Relaxed structures from a DFT study of the reaction Si-C + HCl → Si-Cl + H-C of one molecule with one Si-C bond in organosilicate glass (SiCOH) with CH2 as a quarter of its bridges (modelled as Si32C16O48H32)

They can include metastable forms, forms that only their symmetry keeps from distorting, and reference structures, such as a clean host or a free molecule. Many lattices were held, and may come from another functional. Learned potentials proposed many of the starting structures, and made any amorphous part.

A cell of the film with the gas or its products, at a minimum along the reaction's path (16 C, 1 Cl, 33 H, 48 O and 32 Si atoms), relaxed in r2SCAN+rVV10:
130
Lattice="11.8382 0.1619 0.2626 0.1612 11.999 0.07 0.2624 0.0721 12.0268" pbc="T T T"
C 9.387 9.239 0.319
O 8.198 4.083 0.493
H 1.328 0.942 0.84
O 4.809 1.459 0.806
H 9.699 10.17 0.814
O 8.416 6.636 0.961
O 2.395 9.869 0.985
H 7.452 11.544 1.016
H 4.127 3.903 1.342
Cl 11.892 7.11 1.338
Si 5.881 9.724 1.499
Si 8.514 8.146 1.583
H 7.319 2.502 1.714
Si 8.097 5.205 1.664
C 6.709 11.353 1.798
O 6.98 8.601 1.879
H 1.079 4.757 2.047
Si 5.632 0.912 2.116
O 6.615 5.146 2.313
C 4.094 4.097 2.421
H 3.926 5.183 2.531
H 2.378 7.459 2.489
O 4.597 9.559 2.47
Si 2.984 9.726 2.481
C 6.71 2.31 2.604
H 10.278 4.744 2.595
H 11.74 6.98 2.622
H 7.292 11.155 2.715
H 0.269 3.403 2.846
O 2.376 1.723 2.866
C 1.04 4.173 2.972
C 9.304 4.972 3.049
Si 5.833 3.896 3.085
Si 2.654 3.303 3.243
C 2.187 8.27 3.205
H 1.109 8.472 3.158
C 9.297 8.109 3.297
H 10.241 8.67 3.313
O 2.577 11.085 3.259
O 4.64 0.561 3.379
H 7.397 2.019 3.403
Si 3.045 0.479 3.697
H 9.035 4.101 3.661
H 8.598 8.674 3.931
Si 9.617 6.464 4.138
Si 0.644 5.209 4.433
O 11.252 6.428 4.421
O 3.029 3.339 4.839
C 6.034 4.153 4.936
O 1.932 6.09 4.85
Si 2.486 7.612 4.872
H 7.001 4.68 5.008
H 6.91 0.813 5.103
H 5.28 4.884 5.267
O 4.06 7.548 5.266
C 2.681 0.637 5.481
H 1.604 0.457 5.606
H 8.249 1.856 5.603
O 8.822 6.369 5.573
O 0.27 4.228 5.673
C 7.292 1.425 5.933
H 9.023 10.764 5.881
O 1.688 8.508 5.955
Si 3.122 2.302 6.093
O 6.52 7.497 6.128
H 3.355 11.843 6.097
Si 6.134 2.844 6.267
Si 5.016 7.956 6.493
O 4.635 2.321 6.67
Si 7.932 7.017 6.77
O 4.926 9.548 6.756
C 9.157 11.058 6.934
H 10.05 11.707 6.939
Si 0.933 4.033 7.136
O 2.062 2.877 7.186
Si 7.607 0.228 7.313
Si 0.887 8.915 7.285
O 11.139 9.049 7.253
O 8.654 8.302 7.414
O 6.77 3.517 7.612
O 1.622 5.422 7.619
O 1.306 10.438 7.668
O 6.343 11.498 7.655
O 4.513 7.244 7.849
Si 9.674 9.501 7.798
O 7.646 5.959 7.961
Si 5.119 10.546 8.025
O 3.744 11.355 8.267
O 11.567 3.814 8.406
O 1.25 7.871 8.476
O 8.036 0.957 8.715
Si 6.867 4.714 8.664
Si 2.221 11.138 8.824
Si 1.549 6.343 8.959
O 1.513 0.625 9.134
O 5.362 5.129 9.119
Si 4.541 6.508 9.284
O 5.437 9.743 9.376
O 9.793 9.651 9.424
H 3.853 2.4 9.464
O 3 6.269 9.713
Si 11.592 4.074 10.016
O 7.641 4.243 9.992
H 2.807 9.183 10.2
Si 7.63 0.755 10.265
C 12.084 5.83 10.341
H 11.18 6.453 10.28
C 2.154 10.058 10.301
O 0.803 2.89 10.426
O 5.288 7.39 10.418
H 1.129 9.68 10.407
O 6.032 0.82 10.451
Si 1.769 1.587 10.459
C 3.525 2.219 10.497
O 7.598 8.736 10.45
O 10.136 3.745 10.589
Si 5.99 8.838 10.582
Si 8.833 9.76 10.741
O 8.31 11.304 10.85
H 3.53 3.195 10.998
Si 8.624 3.529 11.048
O 8.309 1.936 11.145
H 0.6 5.72 11.111
Si 4.681 1.052 11.324
O 4.116 11.611 11.554
Si 2.615 11.005 11.791
H 0.304 0.248 11.904
C 1.373 0.5 11.921
O 5.647 9.476 12.011
H 10.581 8.783 12.11

A cell of the film with the gas or its products, at a minimum along the reaction's path (16 C, 1 Cl, 33 H, 48 O and 32 Si atoms), relaxed in r2SCAN+rVV10:
130
Lattice="11.8382 0.1619 0.2626 0.1612 11.999 0.07 0.2624 0.0721 12.0268" pbc="T T T"
C 9.335 9.216 0.311
O 8.274 4.068 0.474
Cl 0.645 7.441 0.484
H 1.419 8.512 0.702
O 4.881 1.489 0.8
H 9.665 10.149 0.791
H 1.223 0.889 0.876
O 8.417 6.628 0.947
O 2.316 9.772 1.01
H 7.451 11.488 1.062
H 4.19 3.946 1.339
Si 5.867 9.688 1.538
Si 8.501 8.13 1.594
H 7.366 2.472 1.738
Si 8.154 5.186 1.651
C 6.693 11.32 1.835
O 6.971 8.575 1.952
Si 5.653 0.908 2.126
H 1.179 4.973 2.081
O 6.682 5.109 2.318
C 4.15 4.118 2.421
H 10.374 4.863 2.528
H 4.01 5.207 2.545
O 4.556 9.529 2.484
Si 2.951 9.714 2.53
C 6.752 2.284 2.626
H 2.366 7.456 2.585
H 0.317 3.542 2.676
O 2.369 1.783 2.824
H 7.261 11.123 2.761
C 1.085 4.282 2.929
C 9.393 4.992 3.007
H 10.472 8.414 3.009
Si 5.882 3.879 3.097
Si 2.675 3.36 3.217
C 9.443 8.084 3.214
H 1.049 8.424 3.204
O 2.553 11.143 3.163
C 2.136 8.28 3.277
O 4.62 0.586 3.364
H 7.434 1.993 3.43
Si 3.019 0.527 3.65
H 9.213 4.08 3.593
H 9.004 8.838 3.882
Si 9.649 6.467 4.137
Si 0.639 5.203 4.457
O 11.22 6.386 4.603
O 3.05 3.351 4.816
C 6.078 4.141 4.947
O 1.934 6.071 4.899
Si 2.453 7.597 4.933
H 7.051 4.655 5.019
H 6.959 0.812 5.115
H 5.332 4.884 5.272
O 4.038 7.564 5.274
C 2.634 0.656 5.432
H 1.549 0.521 5.544
O 8.727 6.401 5.502
O 0.333 4.121 5.638
H 8.294 1.839 5.662
H 8.996 10.759 5.895
C 7.322 1.417 5.957
H 3.274 11.839 6.048
Si 3.139 2.302 6.06
O 1.679 8.459 6.054
O 6.453 7.482 6.196
Si 6.152 2.825 6.271
Si 4.955 7.957 6.533
O 4.657 2.261 6.611
Si 7.892 6.999 6.758
O 4.878 9.549 6.793
C 9.132 11.036 6.952
H 10.028 11.68 6.965
Si 0.944 3.977 7.126
O 2.141 2.89 7.201
Si 7.59 0.209 7.335
O 11.107 9.027 7.276
O 8.626 8.273 7.412
Si 0.843 8.87 7.358
O 1.521 5.408 7.632
O 6.724 3.484 7.651
O 1.273 10.394 7.728
O 6.32 11.483 7.66
Si 9.636 9.473 7.807
O 7.646 5.912 7.937
O 4.39 7.258 7.874
Si 5.085 10.554 8.051
O 3.713 11.377 8.277
O 11.582 3.672 8.365
O 1.152 7.828 8.568
O 7.994 0.93 8.749
Si 6.829 4.711 8.671
Si 2.201 11.123 8.848
Si 1.45 6.282 9.005
O 5.324 5.154 9.098
O 1.459 0.593 9.166
Si 4.45 6.494 9.295
O 9.74 9.632 9.431
O 5.383 9.764 9.419
H 3.785 2.379 9.536
O 2.919 6.194 9.732
Si 11.515 3.954 9.968
O 7.572 4.26 10.027
H 11.044 6.337 10.194
H 2.839 9.177 10.218
Si 7.536 0.708 10.282
C 11.945 5.718 10.319
C 2.179 10.043 10.328
O 5.927 0.72 10.423
O 5.184 7.394 10.429
O 7.542 8.696 10.434
H 1.158 9.646 10.42
Si 1.704 1.539 10.499
O 0.733 2.832 10.461
O 10.046 3.548 10.458
C 3.459 2.166 10.563
Si 5.937 8.817 10.595
Si 8.774 9.726 10.742
O 8.236 11.266 10.869
Si 8.559 3.48 11.034
H 3.45 3.129 11.091
H 0.38 5.615 11.111
O 8.138 1.914 11.187
Si 4.645 1.02 11.376
Si 2.578 10.979 11.838
O 4.082 11.595 11.76
C 1.298 0.439 11.956
O 5.641 9.43 12.049
H 10.522 8.741 12.103
H 12.074 0.329 12.171

A cell of the film with the gas or its products, at a minimum along the reaction's path (16 C, 1 Cl, 33 H, 48 O and 32 Si atoms), relaxed in r2SCAN+rVV10:
130
Lattice="11.8382 0.1619 0.2626 0.1612 11.999 0.07 0.2624 0.0721 12.0268" pbc="T T T"
H 0.382 11.92 0.103
O 8.258 4.018 0.544
O 4.899 1.407 0.745
O 8.315 6.573 0.685
H 1.508 0.763 0.918
O 2.863 9.72 0.877
Si 8.863 8.062 0.988
H 7.697 11.679 1.08
H 4.076 3.833 1.315
Si 6.306 9.736 1.493
Si 8.047 5.243 1.611
H 7.385 2.596 1.724
O 7.642 8.795 1.783
C 6.931 11.438 1.829
Cl 10.743 7.694 1.889
Si 5.739 0.945 2.076
H 1.025 4.805 2.124
O 6.541 5.177 2.206
C 4.043 4.063 2.387
O 5.019 9.412 2.45
Si 3.383 9.596 2.406
H 3.853 5.148 2.454
H 2.789 7.298 2.496
C 6.742 2.383 2.581
H 10.196 4.956 2.681
O 2.402 1.662 2.83
H 7.488 11.303 2.773
H 0.202 3.424 2.859
H 1.432 8.344 2.855
Si 5.797 3.931 3.043
C 0.995 4.167 3.018
C 9.191 5.15 3.075
C 2.488 8.164 3.107
O 2.9 10.975 3.119
Si 2.614 3.257 3.232
O 4.75 0.617 3.345
H 7.404 2.104 3.406
H 9.245 8.808 3.482
Si 3.157 0.428 3.619
H 8.901 4.228 3.607
Si 9.519 6.421 4.448
C 9.118 8.243 4.392
Si 0.61 5.168 4.528
O 11.128 6.267 4.716
O 3.006 3.271 4.823
Si 2.539 7.592 4.845
H 8.109 8.439 4.762
C 5.973 4.217 4.897
O 1.883 6.113 4.866
H 6.93 0.983 5.039
H 6.909 4.792 4.984
H 9.847 8.658 5.095
H 5.179 4.913 5.212
O 4.086 7.48 5.341
C 2.728 0.547 5.393
H 1.645 0.382 5.476
H 8.284 1.954 5.631
H 8.557 10.685 5.605
O 0.394 4.129 5.762
O 8.724 5.995 5.849
C 7.305 1.537 5.911
O 1.738 8.567 5.864
Si 3.153 2.208 6.05
H 3.368 11.742 6.023
Si 6.12 2.924 6.247
O 6.519 7.386 6.265
H 9.849 11.613 6.332
O 4.669 2.264 6.599
Si 5.025 7.91 6.571
C 8.963 11.001 6.576
O 4.983 9.513 6.787
Si 7.912 6.886 6.942
O 11.143 9.125 7.018
Si 7.576 0.244 7.207
O 2.149 2.741 7.213
Si 1.052 3.926 7.217
Si 0.865 8.907 7.178
O 8.737 8.195 7.393
Si 9.639 9.537 7.49
O 6.649 3.635 7.625
O 6.307 11.55 7.635
O 1.756 5.302 7.728
O 1.277 10.396 7.683
O 4.479 7.253 7.935
Si 5.101 10.573 8.017
O 3.7 11.354 8.199
O 7.57 6.009 8.257
O 1.122 7.786 8.339
O 11.706 3.706 8.505
O 8.114 0.915 8.609
Si 6.756 4.711 8.804
Si 2.207 11.094 8.825
Si 1.532 6.331 8.972
O 9.752 9.97 9.05
O 1.48 0.555 9.214
O 5.259 5.141 9.287
Si 4.497 6.561 9.389
O 5.369 9.834 9.422
H 3.736 2.449 9.5
O 2.94 6.418 9.809
Si 11.623 4.006 10.101
O 7.509 4.126 10.099
O 7.627 8.766 10.059
H 2.851 9.088 10.099
Si 7.655 0.792 10.157
H 11.14 6.331 10.224
O 6.066 1.017 10.306
C 2.24 9.977 10.279
C 12.089 5.796 10.382
Si 8.814 9.846 10.355
C 3.47 2.214 10.541
O 10.089 3.824 10.527
O 5.293 7.471 10.473
Si 6.073 8.887 10.512
H 1.215 9.629 10.466
Si 1.745 1.49 10.558
O 0.69 2.741 10.611
O 8.2 11.299 10.749
O 8.416 1.88 11.096
H 3.458 3.171 11.079
Si 8.628 3.496 11.072
Si 4.741 1.081 11.247
H 0.54 5.822 11.161
H 10.654 8.624 11.254
O 4.285 11.581 11.388
C 9.835 9.198 11.705
Si 2.843 10.894 11.745
C 1.529 0.324 12.005
O 6.08 9.477 12.007
H 10.315 10.021 12.251

A cell of the film after the reaction (16 C, 1 Cl, 33 H, 48 O and 32 Si atoms), relaxed in r2SCAN+rVV10:
130
Lattice="11.8382 0.1619 0.2626 0.1612 11.999 0.07 0.2624 0.0721 12.0268" pbc="T T T"
O 8.306 4.016 0.566
O 4.886 1.433 0.747
O 8.412 6.571 0.762
H 1.499 0.781 0.899
O 2.83 9.732 0.877
Si 8.9 8.093 0.989
H 7.696 11.718 1.093
H 4.103 3.887 1.327
Si 6.28 9.783 1.444
H 7.389 2.608 1.728
Si 8.107 5.23 1.655
O 7.626 8.846 1.669
C 6.913 11.47 1.82
Si 5.728 0.974 2.078
H 1.052 4.868 2.134
Cl 10.698 7.896 2.056
O 6.593 5.19 2.236
C 4.069 4.106 2.402
O 5.012 9.445 2.421
Si 3.375 9.625 2.399
H 3.885 5.192 2.48
H 2.795 7.331 2.503
C 6.746 2.398 2.586
H 10.252 4.96 2.732
O 2.407 1.709 2.823
H 0.225 3.474 2.838
H 7.45 11.305 2.772
H 1.439 8.367 2.884
C 1.012 4.218 3.019
Si 5.821 3.952 3.062
C 9.238 5.105 3.126
C 2.499 8.192 3.123
O 2.895 11.013 3.099
Si 2.631 3.3 3.236
O 4.743 0.649 3.35
H 7.408 2.105 3.406
H 8.418 8.364 3.461
Si 3.147 0.464 3.609
H 8.981 4.154 3.622
C 8.939 8.134 4.381
Si 0.615 5.195 4.543
Si 9.505 6.363 4.528
H 9.797 8.806 4.461
O 3.022 3.301 4.827
O 11.126 6.293 4.769
C 5.992 4.222 4.919
O 1.887 6.14 4.882
Si 2.563 7.609 4.857
H 7.031 1.03 5.039
H 6.929 4.793 5.012
H 5.201 4.919 5.235
H 8.222 8.392 5.157
O 4.114 7.467 5.338
C 2.703 0.578 5.38
H 1.615 0.44 5.452
H 8.46 10.639 5.605
H 8.335 2.011 5.719
O 0.41 4.13 5.756
C 7.355 1.565 5.942
O 8.747 5.89 5.936
O 1.779 8.588 5.888
Si 3.161 2.226 6.045
H 3.32 11.762 6.013
H 9.805 11.549 6.246
Si 6.133 2.925 6.267
O 6.532 7.296 6.317
C 8.924 10.957 6.55
O 4.681 2.248 6.585
Si 5.051 7.878 6.578
O 5.055 9.486 6.763
Si 7.931 6.817 7
O 11.141 9.117 6.966
Si 7.584 0.236 7.212
O 2.174 2.767 7.22
Si 1.061 3.938 7.215
Si 0.853 8.914 7.17
O 8.76 8.138 7.412
Si 9.636 9.503 7.459
O 6.287 11.584 7.605
O 6.626 3.63 7.663
O 1.749 5.321 7.729
O 1.234 10.406 7.688
O 4.458 7.256 7.94
Si 5.112 10.567 7.978
O 3.688 11.308 8.145
O 7.59 5.977 8.338
O 1.093 7.796 8.339
O 11.708 3.711 8.494
O 8.127 0.87 8.629
Si 2.204 11.09 8.806
Si 6.739 4.692 8.857
Si 1.514 6.345 8.974
O 9.75 9.958 9.014
O 1.508 0.564 9.193
O 5.244 5.149 9.318
Si 4.479 6.571 9.399
O 5.394 9.847 9.387
H 3.76 2.428 9.469
O 2.92 6.434 9.817
Si 11.617 4.007 10.089
O 7.631 8.757 10.082
H 2.863 9.097 10.096
Si 7.686 0.757 10.185
O 7.474 4.087 10.156
H 11.113 6.325 10.197
O 6.096 0.972 10.341
Si 8.848 9.814 10.342
C 2.243 9.983 10.268
C 12.065 5.801 10.373
H 1.22 9.624 10.449
Si 1.763 1.502 10.537
C 3.494 2.217 10.515
O 10.081 3.808 10.506
O 5.277 7.494 10.47
Si 6.068 8.905 10.495
O 0.706 2.754 10.592
O 8.262 11.271 10.778
H 3.493 3.184 11.034
O 8.439 1.858 11.119
Si 8.636 3.477 11.097
Si 4.75 1.081 11.249
H 0.498 5.831 11.156
H 10.642 8.463 11.168
O 4.272 11.592 11.394
C 9.901 9.12 11.643
Si 2.828 10.904 11.739
C 1.523 0.342 11.984
O 6.026 9.532 11.97
H 10.481 9.917 12.128
H 0.632 12.025 12.1

A cell of the film after the gas was taken out (16 C, 32 H, 48 O and 32 Si atoms), relaxed in r2SCAN+rVV10:
128
Lattice="11.8382 0.1619 0.2626 0.1612 11.999 0.07 0.2624 0.0721 12.0268" pbc="T T T"
C 9.421 9.162 0.262
O 8.089 4.095 0.468
H 9.842 10.056 0.743
O 4.797 1.462 0.813
H 1.365 0.97 0.867
O 8.35 6.639 0.937
O 2.362 9.852 0.981
H 7.43 11.551 1.043
H 4.109 3.887 1.376
Si 5.892 9.722 1.543
Si 8.525 8.14 1.566
H 7.284 2.51 1.728
Si 8.055 5.207 1.653
C 6.69 11.365 1.831
O 7.031 8.646 1.964
Si 5.604 0.919 2.135
H 1.093 4.88 2.128
O 6.603 5.149 2.364
C 4.074 4.089 2.454
H 10.302 4.848 2.462
H 2.474 7.392 2.472
O 4.578 9.536 2.473
Si 2.96 9.697 2.475
C 6.686 2.313 2.626
H 3.905 5.175 2.554
H 7.28 11.182 2.746
H 0.243 3.48 2.802
O 2.325 1.727 2.887
H 10.543 8.35 2.941
C 1.023 4.222 3.004
C 9.338 4.992 2.97
H 1.09 8.312 3.045
Si 5.814 3.895 3.121
C 9.502 8.072 3.159
C 2.178 8.2 3.158
Si 2.621 3.307 3.271
O 2.557 11.062 3.253
O 4.595 0.569 3.385
H 7.383 2.017 3.414
H 9.164 4.082 3.561
Si 2.999 0.47 3.7
H 9.115 8.857 3.823
Si 9.63 6.46 4.098
Si 0.61 5.195 4.511
O 11.183 6.357 4.603
O 2.995 3.323 4.868
O 1.897 6.09 4.919
Si 2.454 7.606 4.862
C 6.014 4.139 4.971
H 6.985 4.659 5.042
H 6.875 0.797 5.105
H 5.264 4.871 5.31
O 4.028 7.562 5.268
O 8.676 6.428 5.435
C 2.626 0.619 5.484
H 1.546 0.459 5.596
H 8.226 1.824 5.608
O 0.299 4.164 5.735
H 8.993 10.741 5.85
C 7.266 1.399 5.938
O 1.677 8.561 5.91
Si 3.095 2.274 6.112
O 6.488 7.662 6.133
H 3.279 11.81 6.097
Si 6.11 2.814 6.284
Si 4.956 7.99 6.511
O 4.617 2.265 6.665
Si 7.88 7.058 6.699
O 4.748 9.561 6.831
C 9.135 11.031 6.903
H 10.019 11.692 6.903
O 2.08 2.854 7.246
Si 0.948 4.009 7.205
O 11.161 9.066 7.245
Si 7.58 0.185 7.304
Si 0.908 8.943 7.267
O 8.703 8.254 7.395
O 6.725 3.476 7.644
O 6.321 11.44 7.64
O 1.63 5.406 7.675
O 1.319 10.466 7.664
O 7.568 5.952 7.84
O 4.531 7.187 7.842
Si 9.683 9.486 7.77
Si 5.053 10.572 8.066
O 3.722 11.449 8.329
O 1.298 7.889 8.445
O 11.589 3.826 8.502
Si 6.872 4.719 8.636
O 8.017 0.902 8.708
Si 2.186 11.19 8.842
Si 1.568 6.372 8.981
O 1.445 0.663 9.166
O 5.393 5.124 9.183
Si 4.559 6.502 9.302
H 3.883 2.278 9.418
O 9.807 9.661 9.392
O 5.367 9.778 9.426
O 3.015 6.286 9.742
O 7.768 4.3 9.905
Si 11.632 4.121 10.108
H 11.159 6.49 10.188
H 2.753 9.215 10.191
Si 7.652 0.738 10.271
C 2.114 10.097 10.308
C 12.076 5.911 10.378
O 5.305 7.408 10.418
O 7.592 8.789 10.389
H 1.082 9.736 10.414
O 6.057 0.751 10.494
Si 1.785 1.614 10.484
C 3.565 2.174 10.464
O 0.883 2.967 10.503
Si 5.989 8.861 10.588
O 10.199 3.764 10.729
Si 8.858 9.763 10.713
H 3.619 3.177 10.906
O 8.39 11.319 10.891
Si 8.642 3.558 11.036
O 8.311 1.968 11.095
H 0.511 5.924 11.164
Si 4.694 1.017 11.337
O 4.12 11.582 11.597
Si 2.601 11.014 11.808
H 0.318 0.3 11.945
C 1.392 0.531 11.951
H 10.55 8.606 12.023
O 5.702 9.451 12.048

A cell of the film with the gas or its products, at a minimum along the reaction's path (16 C, 1 Cl, 33 H, 48 O and 32 Si atoms), relaxed in r2SCAN+rVV10:
130
Lattice="11.7516 0.0653 0.281 0.067 12.158 -0.0849 0.2799 -0.0834 11.991" pbc="T T T"
H 4.758 8.026 0.142
C 4.55 11.611 0.112
H 5.16 0.314 0.269
Si 2.772 6.586 0.488
O 1.985 0.609 0.572
C 4.541 7.089 0.671
Si 8.141 7.234 0.694
C 5.229 4.087 0.801
O 7.253 10.427 0.87
Si 1.697 2.141 1
O 1.692 7.655 1.097
O 0.154 10.872 1.103
H 6.094 3.767 1.398
O 2.661 5.214 1.384
O 9.415 6.629 1.494
Si 10.3 11.138 1.543
H 4.714 7.268 1.738
H 9.365 1.28 1.81
O 0.296 2.195 1.771
O 7.166 7.976 1.783
Si 4.223 10.99 1.827
O 2.924 2.677 1.918
Si 3.724 4.095 1.896
O 2.69 10.505 1.963
Si 6.737 9.505 2.102
O 5.146 9.692 2.216
O 9.768 9.844 2.411
Si 1.146 10.717 2.405
C 9.826 0.568 2.507
Si 1.132 7.773 2.624
O 4.579 12.133 2.925
Si 10.02 6.499 3.008
O 11.601 6.865 3.043
O 0.704 9.276 3.043
H 9.08 0.355 3.284
Si 11.334 1.385 3.261
O 4.195 4.405 3.425
O 9.835 4.942 3.463
O 7.441 9.877 3.518
C 0.767 -0.005 3.605
O 2.366 7.368 3.593
Si 9.004 9.43 3.786
H 1.713 0.484 3.871
C 9.113 7.624 4.167
H 8.084 7.248 4.254
Si 4.631 0.462 4.543
H 0.434 11.782 4.475
O 4.201 2.03 4.567
H 0.418 2.805 4.551
C 11.116 2.579 4.672
Si 4.721 3.54 4.689
O 6.349 3.559 4.749
H 4.985 6.777 4.668
H 7.075 0.72 4.84
Si 10.138 4.133 4.847
O 9.543 10.325 5.03
H 9.593 7.486 5.145
Si 2.618 7.077 5.165
H 6.557 11.299 5.268
C 6.263 0.215 5.378
O 3.577 11.851 5.38
O 1.797 5.704 5.471
H 10.856 1.985 5.561
O 8.764 3.774 5.626
C 4.403 6.966 5.582
O 10.935 5.211 5.794
H 4.727 7.936 5.981
Si 7.226 3.795 6.133
O 4.233 4.204 6.084
O 1.978 8.24 6.12
Si 0.537 5.275 6.392
H 7.155 6.267 6.392
O 11.179 8.888 6.544
Si 10.134 10.127 6.526
Si 4.826 5.593 6.749
O 2.059 1.42 6.849
O 0.904 3.806 6.944
C 6.684 5.413 6.896
O 10.944 11.499 6.881
Si 3.181 0.253 6.96
Si 6.167 0.819 7.149
Si 0.7 8.267 7.119
H 7.939 9.342 7.325
C 6.957 2.476 7.425
O 4.571 0.855 7.552
Si 1.02 2.379 7.628
C 0.328 6.553 7.712
H 7.952 2.269 7.848
C 8.815 9.816 7.787
O 2.675 11.213 7.782
O 11.297 1.756 7.938
H 7.013 5.438 7.943
O 6.947 11.929 8.109
H 6.385 2.935 8.248
O 4.06 5.75 8.188
Si 10.898 0.241 8.324
H 11.081 6.565 8.444
O 1.01 9.259 8.371
H 1.053 6.321 8.503
H 9.227 9.071 8.482
Si 8.255 11.273 8.787
Si 1.596 10.694 8.884
O 9.41 0.211 8.954
O 0.335 11.736 8.965
O 1.495 2.592 9.143
Cl 5.694 8.523 9.267
Si 3.992 5.279 9.736
H 5.74 7.275 9.664
O 3.801 3.668 9.842
Si 2.678 2.565 10.218
H 2.54 7.173 10.209
O 3.373 1.103 10.301
O 7.922 10.844 10.318
O 5.481 5.603 10.379
H 8.404 8.02 10.434
H 3.176 9.762 10.41
C 2.408 10.543 10.519
H 1.717 5.659 10.603
C 2.678 6.186 10.678
H 10.006 8.217 11.15
C 8.931 8.333 11.345
H 1.68 10.172 11.253
Si 3.247 12.015 11.287
H 5.36 10.773 11.511
O 1.975 2.945 11.629
Si 8.58 10.143 11.623
H 5.387 3.261 11.992
Si 5.895 5.648 11.999
O 9.939 10.935 12.041
O 7.498 5.961 12.056

A cell of the film with the gas or its products, at a minimum along the reaction's path (16 C, 1 Cl, 33 H, 48 O and 32 Si atoms), relaxed in r2SCAN+rVV10:
130
Lattice="11.7516 0.0653 0.281 0.067 12.158 -0.0849 0.2799 -0.0834 11.991" pbc="T T T"
C 4.567 11.642 0.12
H 5.2 0.329 0.243
Si 2.68 6.591 0.503
C 4.42 7.185 0.507
O 2.127 0.714 0.6
Si 7.987 7.249 0.665
C 5.214 4.199 0.817
O 7.196 10.455 0.924
Si 1.839 2.24 1.05
O 1.598 7.683 1.06
O 0.11 10.944 1.077
H 6.145 3.938 1.338
O 9.134 6.484 1.515
H 4.663 7.449 1.54
O 2.712 5.322 1.553
Si 10.26 11.24 1.58
O 0.367 2.216 1.674
O 7.004 7.99 1.752
H 9.359 1.392 1.931
O 2.659 10.569 1.948
Si 4.181 11.111 1.863
Si 3.805 4.209 2.031
O 2.965 2.8 2.089
Si 6.647 9.525 2.13
O 5.077 9.807 2.298
O 9.714 9.93 2.424
Si 1.106 10.734 2.373
Si 0.945 7.776 2.54
C 9.875 0.677 2.584
O 11.39 6.913 2.848
O 4.432 0.144 3.031
Si 9.845 6.455 2.982
O 0.627 9.295 2.98
Si 11.464 1.443 3.223
H 9.201 0.469 3.427
O 4.411 4.529 3.526
O 9.81 4.907 3.49
O 7.376 9.847 3.537
C 0.823 12.133 3.512
O 2.046 7.24 3.582
Si 8.948 9.446 3.779
H 1.701 0.357 3.991
H 0.792 3.062 4.183
C 9.055 7.634 4.168
H 8.031 7.305 4.398
H 0.272 11.774 4.397
Si 4.642 0.616 4.574
C 11.528 2.717 4.562
H 4.697 6.841 4.608
O 4.667 2.247 4.715
Si 5.043 3.813 4.847
Si 10.28 4.02 4.776
H 7.072 0.279 4.984
O 6.643 4.048 5.015
O 9.443 10.362 5.023
Si 2.33 7.087 5.149
H 9.634 7.518 5.095
O 3.343 0.061 5.414
O 9.012 3.171 5.352
H 6.17 11.064 5.428
C 6.132 0.002 5.478
H 11.486 2.184 5.521
C 4.108 7.159 5.476
O 1.665 5.678 5.633
H 4.377 8.19 5.72
O 10.837 5.139 5.849
O 1.694 8.275 6.06
Si 7.701 3.611 6.221
O 4.487 4.507 6.222
Si 0.365 5.305 6.539
Si 9.94 10.197 6.55
O 10.97 8.961 6.646
Si 4.543 6.023 6.831
O 10.741 11.572 6.904
Si 3.047 0.443 6.968
O 1.959 1.643 6.989
H 8.764 5.752 7.107
Si 6.058 0.753 7.191
Si 0.511 8.333 7.166
H 7.681 9.511 7.245
O 0.717 3.935 7.308
C 6.925 2.371 7.369
C 8.421 4.788 7.479
Cl 6.326 6.853 7.46
O 4.468 0.913 7.583
O 2.503 11.34 7.687
Si 0.838 2.442 7.835
H 9.305 4.23 7.823
C 8.582 9.871 7.759
H 6.213 3 7.932
O 11.132 1.798 7.994
H 7.733 2.181 8.094
C 11.841 6.712 8.061
O 3.658 5.997 8.192
H 7.774 4.937 8.342
O 6.757 11.939 8.267
Si 10.73 0.278 8.365
H 10.81 6.688 8.438
H 8.929 9.033 8.377
O 0.962 9.32 8.378
H 0.746 6.402 8.624
Si 1.504 10.787 8.853
Si 8.102 11.277 8.857
O 9.255 0.218 9.026
O 11.943 11.821 9.25
O 1.247 2.439 9.393
O 3.552 3.711 9.514
Si 3.749 5.322 9.679
Si 2.629 2.59 10.209
O 3.415 1.173 10.279
O 5.246 5.519 10.302
H 2.19 7.06 10.314
H 3.122 9.854 10.343
O 7.825 10.781 10.375
H 8.679 8.074 10.46
C 2.381 10.659 10.471
H 1.533 5.486 10.763
C 2.452 6.085 10.756
H 1.661 10.288 11.215
Si 3.292 12.086 11.264
H 10.087 8.305 11.496
C 8.992 8.391 11.463
H 5.374 10.761 11.58
O 2.221 3.075 11.703
Si 8.544 10.183 11.698
Si 5.754 5.715 11.858
O 7.344 6.095 11.852
H 4.854 7.994 11.876
H 5.326 3.323 12.064
O 9.845 11.079 12.097
